Relaxed point defects in PtRh2SbBi2 (P63/mmc)

Each is one defect in a periodic cell, named by the atoms that it adds and removes. Nearby atoms may have rearranged, and its site needn't be the most stable one. Unless it was free, the lattice is the bulk crystal's, which may come from another functional.

One Pt vacancy (Bi28Pt13Rh28Sb14), relaxed in r2SCAN+rVV10:
83
Lattice="-8.255 -7.1491 0 10.3188 -3.5745 0 0 0 16.8772" pbc="T T T"
Pt 4.098 -7.191 0.008
Pt 6.242 -3.579 0.008
Pt 2.043 -3.528 0.008
Bi -2.064 -5.958 1.423
Bi 0.069 -9.574 1.474
Bi -6.262 -5.996 1.474
Bi 2.05 -5.952 1.488
Bi 6.193 -5.973 1.488
Bi 4.14 -2.374 1.488
Bi 0.002 -2.302 1.474
Rh -0.046 -7.178 2.866
Rh 4.143 -7.166 2.873
Rh -4.13 -7.095 2.866
Rh -2.016 -3.6 2.866
Rh 2.042 -3.58 2.873
Rh 6.198 -3.553 2.873
Rh 0 0 2.895
Sb -2.061 -8.345 4.202
Sb 2.059 -8.332 4.212
Sb -4.132 -4.766 4.202
Sb 0.002 -4.762 4.202
Sb 4.128 -4.766 4.223
Sb 8.25 -4.774 4.212
Sb 2.073 -1.192 4.212
Rh -4.131 -7.165 5.552
Rh 4.134 -7.154 5.56
Rh 0.016 -7.144 5.552
Rh -2.076 -3.563 5.552
Rh 2.057 -3.578 5.56
Rh 6.192 -3.567 5.56
Rh 0 0 5.581
Bi 0 -9.528 6.938
Bi -6.188 -5.96 6.938
Bi -2.064 -5.958 6.932
Bi -0.004 -2.385 6.938
Bi 2.069 -5.955 6.952
Bi 6.186 -5.954 6.952
Bi 4.127 -2.389 6.952
Pt 0.001 -7.152 8.433
Pt 4.126 -7.151 8.445
Pt -4.13 -7.148 8.433
Pt -2.062 -3.573 8.433
Pt 2.063 -3.572 8.445
Pt 6.194 -3.575 8.445
Pt 0 0 8.439
Bi -2.063 -8.335 9.925
Bi 2.068 -8.339 9.939
Bi -4.123 -4.77 9.925
Bi -0.005 -4.769 9.925
Bi 4.128 -4.766 9.945
Bi 8.251 -4.763 9.939
Bi 2.063 -1.196 9.939
Rh -4.128 -7.157 11.317
Rh 4.14 -7.16 11.325
Rh 0.007 -7.146 11.317
Rh -2.07 -3.57 11.317
Rh 2.048 -3.579 11.325
Rh 6.195 -3.558 11.325
Rh 0 0 11.296
Sb -0.01 -9.532 12.665
Sb -2.064 -5.958 12.655
Sb 2.061 -5.962 12.675
Sb 6.196 -5.958 12.675
Sb -6.186 -5.95 12.665
Sb 0.004 -2.392 12.665
Sb 4.125 -2.379 12.675
Rh -4.134 -7.17 14.004
Rh 0.022 -7.144 14.004
Rh 4.08 -7.124 14.012
Rh -2.079 -3.558 14.004
Rh 6.193 -3.629 14.012
Rh 2.11 -3.546 14.012
Rh 0 0 13.983
Bi 2.062 -8.421 15.404
Bi -2.076 -8.35 15.389
Bi -4.129 -4.751 15.389
Bi 0.014 -4.772 15.389
Bi 8.326 -4.727 15.404
Bi 1.995 -1.15 15.404
Bi 4.128 -4.766 15.454
Pt 0.021 -7.196 16.869
Pt -4.178 -7.144 16.869
Pt -2.034 -3.533 16.869
